Relaxed crystal structures

Cu3NbSe4 (P-43m), relaxed in HSEsol:
{"group": "P-43m", "cell": {"a": 5.64}, "sites": [["Cu", "3c", 0, 0.5, 0.5], ["Nb", "1b", 0.5, 0.5, 0.5], ["Se", "4e", 0.2523, 0.2523, 0.2523]]}

Ca3PbSe4 (Pmmm), relaxed in HSEsol:
{"group": "Pmmm", "cell": {"a": 4.199, "b": 5.946, "c": 8.432}, "sites": [["Ca", "1a", 0, 0, 0], ["Ca", "2t", 0.5, 0.5, 0.2479], ["Pb", "1c", 0, 0, 0.5], ["Se", "1e", 0, 0.5, 0], ["Se", "1g", 0, 0.5, 0.5], ["Se", "2s", 0.5, 0, 0.2408]]}

Na3SbSe4 (I-43m), relaxed in HSEsol:
{"group": "I-43m", "cell": {"a": 7.42}, "sites": [["Na", "6b", 0, 0.5, 0.5], ["Sb", "2a", 0, 0, 0], ["Se", "8c", 0.1922, 0.1922, 0.1922]]}

CaPb3Se4 (Cmmm), relaxed in HSEsol:
{"group": "Cmmm", "cell": {"a": 8.576, "b": 12.118, "c": 4.274}, "sites": [["Ca", "2a", 0, 0, 0], ["Pb", "2b", 0.5, 0, 0], ["Pb", "4f", 0.25, 0.25, 0.5], ["Se", "4h", 0.2416, 0, 0.5], ["Se", "4i", 0, 0.2457, 0]]}

Tl3AsSe4 (Pnma), relaxed in HSEsol:
{"group": "Pnma", "cell": {"a": 9.115, "b": 10.988, "c": 9.401}, "sites": [["Tl", "4c", 0.1032, 0.25, 0.1139], ["Tl", "8d", 0.0681, 0.551, 0.3086], ["As", "4c", 0.2167, 0.25, 0.5285], ["Se", "4c", 0.187, 0.25, 0.7747], ["Se", "4c", 0.4841, 0.25, 0.071], ["Se", "8d", 0.1513, 0.5781, 0.9672]]}

Tl3NbSe4 (I-43m), relaxed in HSEsol:
{"group": "I-43m", "cell": {"a": 7.824}, "sites": [["Tl", "6b", 0, 0.5, 0.5], ["Nb", "2a", 0, 0, 0], ["Se", "8c", 0.1759, 0.1759, 0.1759]]}

Cu3TaSe4 (P-43m), relaxed in HSEsol:
{"group": "P-43m", "cell": {"a": 5.649}, "sites": [["Cu", "3c", 0, 0.5, 0.5], ["Ta", "1b", 0.5, 0.5, 0.5], ["Se", "4e", 0.2527, 0.2527, 0.2527]]}

Ca3MgSe4 (P4/mmm), relaxed in HSEsol:
{"group": "P4/mmm", "cell": {"a": 4.1, "c": 11.52}, "sites": [["Ca", "1a", 0, 0, 0], ["Ca", "2h", 0.5, 0.5, 0.2548], ["Mg", "1b", 0, 0, 0.5], ["Se", "1c", 0.5, 0.5, 0], ["Se", "1d", 0.5, 0.5, 0.5], ["Se", "2g", 0, 0, 0.2598]]}

K3SbSe4 (R3c), relaxed in HSEsol:
{"group": "R3c", "cell": {"a": 11.489, "c": 13.3}, "sites": [["K", "18b", 0.0072, 0.4697, 0], ["Sb", "6a", 0, 0, 0.0085], ["Se", "6a", 0, 0, 0.3231], ["Se", "18b", 0.0987, 0.5302, 0.7361]]}
